Relaxed structures: C2/c LaNbO4(010) on F-43m GaP(110)

3 cells of LaNbO4(010) on 4 of GaP(110), with [102] along [1-10]; the film is strained by +1.8% and −5.0% in the plane and +2.3% along its normal. The learned potential PET-MAD placed the film on the substrate, for up to three pairs of terminations. DFT then relaxed up to 6 Å on each side of the interface, with the rest of the substrate held and the rest of the film rigid, and the same atoms of each slab alone.

The interface (40 Ga, 24 La, 24 Nb, 96 O and 40 P atoms), relaxed in r2SCAN+rVV10:
224
Lattice="-7.6854 0 0 -3.8427 -10.8689 0 0 0 56" pbc="T T F"
P -7.692 -9.667 7.168
P -3.849 -9.667 7.168
P -7.692 -4.232 7.168
P -3.849 -4.232 7.168
Ga -9.613 -8.53 7.769
Ga -5.77 -8.53 7.769
Ga -5.77 -3.096 7.769
Ga -1.927 -3.096 7.769
Ga -7.686 -5.433 9.218
Ga -3.843 -5.433 9.218
Ga -3.843 0.001 9.218
Ga 0 0.001 9.218
P -9.609 -6.791 9.304
P -5.766 -6.791 9.304
P -5.766 -1.357 9.304
P -1.924 -1.357 9.304
P -7.686 -9.533 11.195
P -3.843 -9.533 11.195
Ga -9.606 -8.165 11.232
Ga -5.763 -8.165 11.232
P -7.686 -4.099 11.195
P -3.843 -4.099 11.195
Ga -5.763 -2.731 11.232
Ga -1.92 -2.731 11.232
P -9.607 -6.793 13.131
P -5.764 -6.793 13.131
Ga -7.685 -5.434 13.131
Ga -3.843 -5.434 13.131
P -5.764 -1.359 13.131
P -1.921 -1.359 13.131
Ga -3.843 0 13.131
Ga 0 0 13.131
P -7.685 -9.51 15.052
P -3.843 -9.51 15.052
Ga -9.607 -8.152 15.052
Ga -5.764 -8.152 15.052
P -7.685 -4.076 15.052
P -3.843 -4.076 15.052
Ga -5.764 -2.717 15.052
Ga -1.921 -2.717 15.052
P -9.607 -6.793 16.974
P -5.764 -6.793 16.974
Ga -7.685 -5.434 16.974
Ga -3.843 -5.434 16.974
P -5.764 -1.359 16.974
P -1.921 -1.359 16.974
Ga -3.843 0 16.974
Ga 0 0 16.974
P -7.685 -9.51 18.895
P -3.843 -9.51 18.895
Ga -9.607 -8.152 18.895
Ga -5.764 -8.152 18.895
P -7.685 -4.076 18.895
P -3.843 -4.076 18.895
Ga -5.764 -2.717 18.895
Ga -1.921 -2.717 18.895
Ga -3.843 -5.52 20.739
Ga -7.684 -5.524 20.766
P -5.773 -1.281 20.775
P -1.912 -1.283 20.776
Ga -7.685 -10.799 20.897
Ga -3.843 -10.796 20.853
P -9.6 -6.88 20.863
P -5.77 -6.881 20.863
P -3.846 -3.928 22.461
P -7.681 -4.11 22.605
Ga -5.841 -2.717 22.6
Ga -1.844 -2.728 22.595
P -3.843 -9.484 22.862
Ga -9.592 -8.137 22.923
Ga -5.779 -8.139 22.922
P -7.686 -9.578 23.012
Ga -3.846 -5.555 23.99
Ga -7.677 -5.416 24.537
Ga -7.69 -0.28 24.502
Ga -3.839 -0.657 24.559
P -5.881 -1.724 24.676
P -1.804 -1.738 24.669
P -9.664 -6.632 24.751
P -5.7 -6.65 24.765
O -7.667 -4.587 26.432
O -3.862 -10.837 26.521
O -3.869 -3.674 26.572
O -3.822 -0.71 26.637
O -3.79 -8.174 26.72
O -7.71 -7.306 26.775
La -7.688 -2.298 27.315
La -3.82 -5.942 27.397
La -7.682 -9.444 27.565
Nb -3.843 -2.28 27.706
Nb -7.677 -5.863 27.838
Nb -3.83 -9.529 27.86
O -2.116 -2.333 28.531
O -5.576 -2.197 28.533
O -5.591 -9.43 28.646
O -5.915 -5.944 28.61
O -9.425 -5.791 28.618
O -9.759 -9.597 28.654
O -7.48 -3.944 29.226
O -4.029 -4.203 29.3
O -7.889 -0.607 29.266
O -7.884 -7.803 29.425
O -3.619 -7.569 29.37
O -3.634 -0.285 29.377
Nb -5.753 -4.075 30.104
Nb -9.608 -7.69 30.239
Nb -1.907 -0.441 30.158
La -1.916 -4.056 30.445
La -5.742 -7.679 30.495
La -5.765 -0.471 30.463
O -5.402 -9.933 31.344
O -6.097 -5.436 31.313
O -5.43 -2.693 31.297
O -2.227 -1.843 31.325
O -9.916 -9.1 31.388
O -9.301 -6.275 31.386
O -7.322 -8.096 32.41
O -4.181 -7.286 32.406
O -3.479 -4.473 32.41
O -8.023 -3.663 32.406
O -7.322 -0.85 32.41
O -4.181 -0.04 32.406
La -3.839 -9.503 33.306
La -7.682 -5.88 33.306
La -3.839 -2.257 33.306
Nb -7.679 -9.502 33.553
Nb -3.837 -5.88 33.553
Nb -7.679 -2.256 33.553
O -6.016 -9.704 34.437
O -9.344 -9.297 34.429
O -2.174 -6.08 34.437
O -5.501 -5.674 34.429
O -6.016 -2.458 34.437
O -1.659 -2.051 34.429
O -4.095 -7.894 35.19
O -7.422 -7.484 35.194
O -7.937 -4.271 35.19
O -3.579 -3.861 35.194
O -4.095 -0.648 35.19
O -7.422 -0.238 35.194
Nb -5.758 -7.695 36.071
Nb -1.916 -4.072 36.071
Nb -5.759 -0.449 36.071
La -9.601 -7.692 36.319
La -5.758 -4.069 36.319
La -1.915 -0.446 36.319
O -9.247 -9.909 37.215
O -6.104 -9.099 37.221
O -5.404 -6.286 37.215
O -2.261 -5.477 37.221
O -1.561 -2.663 37.215
O -6.104 -1.853 37.221
O -3.479 -8.096 38.275
O -8.023 -7.286 38.271
O -7.322 -4.473 38.275
O -4.181 -3.663 38.271
O -3.479 -0.85 38.275
O -0.338 -0.04 38.271
La -7.682 -9.503 39.172
La -3.839 -5.88 39.172
La -7.682 -2.257 39.172
Nb -3.837 -9.502 39.419
Nb -7.679 -5.88 39.419
Nb -3.837 -2.256 39.419
O -9.859 -9.704 40.302
O -5.501 -9.297 40.294
O -6.016 -6.08 40.302
O -9.344 -5.674 40.294
O -2.174 -2.458 40.302
O -5.501 -2.051 40.294
O -7.937 -7.894 41.056
O -3.579 -7.484 41.059
O -4.095 -4.271 41.056
O -7.422 -3.861 41.059
O -0.252 -0.648 41.056
O -3.579 -0.238 41.059
Nb -9.601 -7.695 41.936
Nb -5.758 -4.072 41.936
Nb -1.916 -0.449 41.936
La -5.758 -7.692 42.184
La -1.915 -4.069 42.184
La -5.758 -0.446 42.184
O -5.404 -9.909 43.08
O -9.947 -9.099 43.086
O -9.247 -6.286 43.08
O -6.104 -5.477 43.086
O -5.404 -2.663 43.08
O -2.261 -1.853 43.086
O -7.333 -8.106 44.141
O -4.178 -7.28 44.139
O -3.49 -4.483 44.141
O -8.02 -3.657 44.139
O -7.333 -0.86 44.141
O -4.178 -0.034 44.139
La -3.841 -9.505 45.02
La -7.683 -5.882 45.02
La -3.841 -2.259 45.02
Nb -7.683 -9.503 45.297
Nb -3.84 -5.88 45.297
Nb -7.683 -2.257 45.297
O -5.979 -9.695 46.128
O -9.389 -9.325 46.127
O -9.822 -6.072 46.128
O -5.546 -5.702 46.127
O -5.979 -2.449 46.128
O -1.704 -2.079 46.127
O -4.033 -7.8 46.911
O -7.49 -7.599 46.904
O -7.875 -4.177 46.911
O -3.648 -3.976 46.904
O -4.033 -0.554 46.911
O -7.49 -0.353 46.904
Nb -5.763 -7.7 47.742
Nb -1.921 -4.077 47.742
Nb -5.763 -0.454 47.742
La -9.606 -7.699 47.999
La -5.763 -4.075 47.999
La -1.92 -0.453 47.999
O -9.549 -9.895 48.871
O -5.824 -9.127 48.87
O -5.706 -6.273 48.871
O -1.981 -5.505 48.87
O -1.863 -2.65 48.871
O -5.824 -1.882 48.87

The strained slab of C2/c LaNbO4(010) alone (24 La, 24 Nb and 96 O atoms), relaxed in r2SCAN+rVV10:
144
Lattice="-7.6854 0 0 -3.8427 -10.8689 0 0 0 35.84" pbc="T T F"
O -3.801 -8.085 6.784
O -7.717 -7.305 6.785
O -7.644 -4.462 6.784
O -3.874 -3.683 6.784
O -3.801 -0.839 6.784
O -0.032 -0.059 6.784
La -7.676 -9.507 7.651
La -3.833 -5.884 7.652
La -7.676 -2.261 7.652
Nb -3.834 -9.507 7.916
Nb -7.677 -5.884 7.916
Nb -3.834 -2.261 7.916
O -9.775 -9.589 8.744
O -5.578 -9.425 8.748
O -5.932 -5.966 8.745
O -9.42 -5.803 8.749
O -2.09 -2.343 8.744
O -5.577 -2.18 8.748
O -7.885 -7.858 9.526
O -3.624 -7.533 9.524
O -4.042 -4.235 9.525
O -7.467 -3.91 9.524
O -7.885 -0.612 9.526
O -3.624 -0.287 9.524
Nb -9.597 -7.692 10.357
Nb -5.754 -4.069 10.357
Nb -1.911 -0.446 10.357
La -5.753 -7.692 10.638
La -1.911 -4.069 10.638
La -5.753 -0.446 10.638
O -5.423 -9.918 11.522
O -9.923 -9.09 11.522
O -9.266 -6.295 11.522
O -6.08 -5.467 11.522
O -5.423 -2.672 11.522
O -2.237 -1.844 11.522
O -7.318 -8.095 12.586
O -4.177 -7.285 12.582
O -3.475 -4.472 12.586
O -8.019 -3.662 12.582
O -7.318 -0.849 12.586
O -4.176 -0.039 12.582
La -3.835 -9.502 13.483
La -7.678 -5.879 13.483
La -3.835 -2.256 13.483
Nb -7.675 -9.501 13.729
Nb -3.833 -5.879 13.729
Nb -7.675 -2.256 13.729
O -6.012 -9.703 14.613
O -9.34 -9.296 14.605
O -2.169 -6.08 14.613
O -5.497 -5.673 14.605
O -6.012 -2.457 14.613
O -1.654 -2.05 14.605
O -4.09 -7.893 15.367
O -7.418 -7.483 15.37
O -7.933 -4.27 15.367
O -3.575 -3.86 15.37
O -4.09 -0.647 15.367
O -7.418 -0.237 15.37
Nb -5.754 -7.694 16.247
Nb -1.912 -4.071 16.247
Nb -5.754 -0.448 16.247
La -9.597 -7.691 16.495
La -5.754 -4.068 16.495
La -1.911 -0.445 16.495
O -9.243 -9.908 17.391
O -6.1 -9.098 17.397
O -5.4 -6.285 17.391
O -2.257 -5.476 17.397
O -1.557 -2.662 17.391
O -6.1 -1.853 17.397
O -8.019 -7.285 18.447
O -4.176 -3.662 18.447
O -0.334 -0.039 18.447
O -3.475 -8.095 18.451
O -7.318 -4.472 18.451
O -3.475 -0.849 18.451
La -7.678 -9.502 19.348
La -3.835 -5.879 19.348
La -7.678 -2.256 19.348
Nb -3.833 -9.501 19.595
Nb -7.675 -5.879 19.595
Nb -3.833 -2.256 19.595
O -9.855 -9.703 20.478
O -5.497 -9.296 20.47
O -6.012 -6.08 20.478
O -9.34 -5.673 20.47
O -2.169 -2.457 20.478
O -5.497 -2.05 20.47
O -7.933 -7.893 21.232
O -3.575 -7.483 21.235
O -4.09 -4.27 21.232
O -7.418 -3.86 21.235
O -0.248 -0.647 21.232
O -3.575 -0.237 21.235
Nb -9.597 -7.694 22.113
Nb -5.754 -4.071 22.113
Nb -1.912 -0.448 22.113
La -5.754 -7.691 22.36
La -1.911 -4.068 22.36
La -5.754 -0.445 22.36
O -5.4 -9.908 23.256
O -9.943 -9.098 23.262
O -9.243 -6.285 23.256
O -6.1 -5.476 23.262
O -5.4 -2.662 23.256
O -2.257 -1.853 23.262
O -7.329 -8.105 24.317
O -4.173 -7.279 24.316
O -3.486 -4.482 24.317
O -8.016 -3.656 24.316
O -7.329 -0.859 24.317
O -4.173 -0.033 24.316
La -3.836 -9.504 25.197
La -7.679 -5.881 25.197
La -3.836 -2.258 25.197
Nb -7.678 -9.502 25.473
Nb -3.836 -5.879 25.473
Nb -7.678 -2.256 25.473
O -5.975 -9.694 26.304
O -9.385 -9.324 26.303
O -9.817 -6.071 26.304
O -5.542 -5.701 26.303
O -5.975 -2.448 26.304
O -1.699 -2.078 26.303
O -4.028 -7.799 27.087
O -7.486 -7.598 27.08
O -7.871 -4.176 27.087
O -3.643 -3.975 27.08
O -4.028 -0.553 27.087
O -7.486 -0.352 27.08
Nb -5.759 -7.699 27.918
Nb -1.916 -4.076 27.918
Nb -5.759 -0.453 27.918
La -9.601 -7.697 28.175
La -5.759 -4.074 28.175
La -1.916 -0.452 28.175
O -9.545 -9.894 29.047
O -5.82 -9.127 29.047
O -5.702 -6.271 29.047
O -1.977 -5.503 29.047
O -1.859 -2.648 29.047
O -5.82 -1.881 29.047
